Relaxed surfaces of Ga2SbAs (P-4m2)

Miller indices refer to the conventional cell with roughly a = 4.2 Å, c = 6.0 Å. A slab's termination, or an adsorbate's site, needn't be the most stable one. Unless it was free, the lattice is the bulk crystal's, which may come from another functional.

A (001) slab with Sb2 beyond the crystal's formula (As4Ga8Sb6), relaxed in r2SCAN+rVV10:
18
Lattice="5.8787 0 0 0 5.8787 0 0 0 26.0397" pbc="T T F"
Sb 2.492 3.399 7.054
Sb 0.456 5.417 7.059
Ga 1.474 1.473 8.649
Ga 4.412 4.409 8.672
As 2.994 0.071 10.07
As 5.826 2.867 10.071
Ga 1.47 4.409 11.344
Ga 4.409 1.47 11.515
Sb 2.939 3 13.02
Sb 0 5.817 13.02
Ga 1.47 1.47 14.525
Ga 4.409 4.409 14.696
As 2.884 0.071 15.97
As 0.053 2.867 15.969
Ga 4.405 1.473 17.391
Ga 1.467 4.409 17.368
Sb 3.386 3.399 18.986
Sb 5.423 5.417 18.98

A (001) slab with Ga2Sb2 beyond the crystal's formula (As4Ga10Sb6), relaxed in r2SCAN+rVV10:
20
Lattice="5.8787 0 0 0 5.8787 0 0 0 29.1823" pbc="T T F"
Ga 4.409 1.47 8.498
Sb 2.657 3.217 8.58
Sb 0.282 5.601 8.58
Ga 1.47 1.47 10.259
Ga 4.409 4.409 10.25
As 2.958 0.014 11.65
As 5.86 2.926 11.65
Ga 4.409 1.47 13.039
Ga 1.47 4.409 12.994
Sb 0.017 0 14.591
Sb 2.922 2.939 14.591
Ga 4.409 4.409 16.143
Ga 1.47 1.47 16.189
As 5.86 2.953 17.532
As 2.958 5.865 17.532
Ga 4.409 1.47 18.932
Ga 1.47 4.409 18.923
Sb 0.282 0.277 20.602
Sb 2.657 2.662 20.602
Ga 4.409 4.409 20.685

A (001) slab with Ga2 beyond the crystal's formula (As4Ga10Sb4), relaxed in r2SCAN+rVV10:
18
Lattice="5.8787 0 0 0 5.8787 0 0 0 29.1823" pbc="T T F"
Sb 3.18 2.598 8.48
Ga 4.994 0.778 9.306
Ga 1.423 1.534 10.185
Ga 4.24 4.353 10.195
As 5.796 3.001 11.621
As 2.756 5.861 11.623
Ga 4.298 1.469 12.951
Ga 1.365 4.403 13.074
Sb 5.73 0 14.591
Sb 2.875 2.939 14.591
Ga 1.365 1.476 16.108
Ga 4.298 4.41 16.231
As 2.756 0.017 17.56
As 5.796 2.878 17.561
Ga 4.24 1.525 18.987
Ga 1.423 4.345 18.997
Ga 4.994 5.101 19.877
Sb 3.18 3.281 20.703

A (001) slab with As2Ga2 beyond the crystal's formula (As6Ga10Sb4), relaxed in r2SCAN+rVV10:
20
Lattice="5.8787 0 0 0 5.8787 0 0 0 28.777" pbc="T T F"
Ga 4.409 4.409 8.26
As 2.785 0.156 8.367
As 0.154 2.784 8.367
Ga 4.409 1.47 9.848
Ga 1.47 4.409 9.845
Sb 0.009 0.007 11.446
Sb 2.931 2.933 11.446
Ga 1.47 1.47 13.029
Ga 4.409 4.409 13.007
As 2.945 0 14.388
As 5.873 2.939 14.388
Ga 1.47 4.409 15.748
Ga 4.409 1.47 15.77
Sb 2.931 2.946 17.331
Sb 0.009 5.872 17.331
Ga 1.47 1.47 18.932
Ga 4.409 4.409 18.929
As 0.154 3.095 20.41
As 2.785 5.723 20.41
Ga 4.409 1.47 20.517

A (001) slab with Ga2 beyond the crystal's formula (As4Ga10Sb4), relaxed in r2SCAN+rVV10:
18
Lattice="5.8787 0 0 0 5.8787 0 0 0 28.777" pbc="T T F"
As 5.569 3.326 8.326
Ga 3.875 5.035 9.005
Ga 1.481 4.276 9.747
Ga 4.634 1.543 9.773
Sb 0.235 0.026 11.41
Sb 3 2.829 11.409
Ga 4.512 4.414 12.909
Ga 1.566 1.479 13.131
As 3.103 0 14.388
As 0.036 2.939 14.388
Ga 1.566 4.4 15.646
Ga 4.512 1.464 15.868
Sb 3 3.049 17.368
Sb 0.235 5.853 17.367
Ga 1.481 1.603 19.03
Ga 4.634 4.336 19.004
Ga 3.875 0.844 19.772
As 5.569 2.553 20.451

A (001) slab with AsSb beyond the crystal's formula (As4Ga6Sb4), relaxed in r2SCAN+rVV10:
14
Lattice="5.8787 0 0 0 5.8787 0 0 0 26.0397" pbc="T T F"
Sb 0.798 0.987 8.343
Ga 4.941 5.126 9.371
As 5.644 2.861 10.014
As 2.664 5.835 10.009
Ga 4.095 1.482 11.408
Ga 1.223 4.356 11.426
Sb 5.6 0 13.02
Sb 2.692 2.939 13.02
Ga 1.223 1.522 14.614
Ga 4.095 4.396 14.632
As 2.664 0.044 16.031
As 5.644 3.017 16.026
Ga 4.941 0.753 16.668
Sb 0.798 4.892 17.697
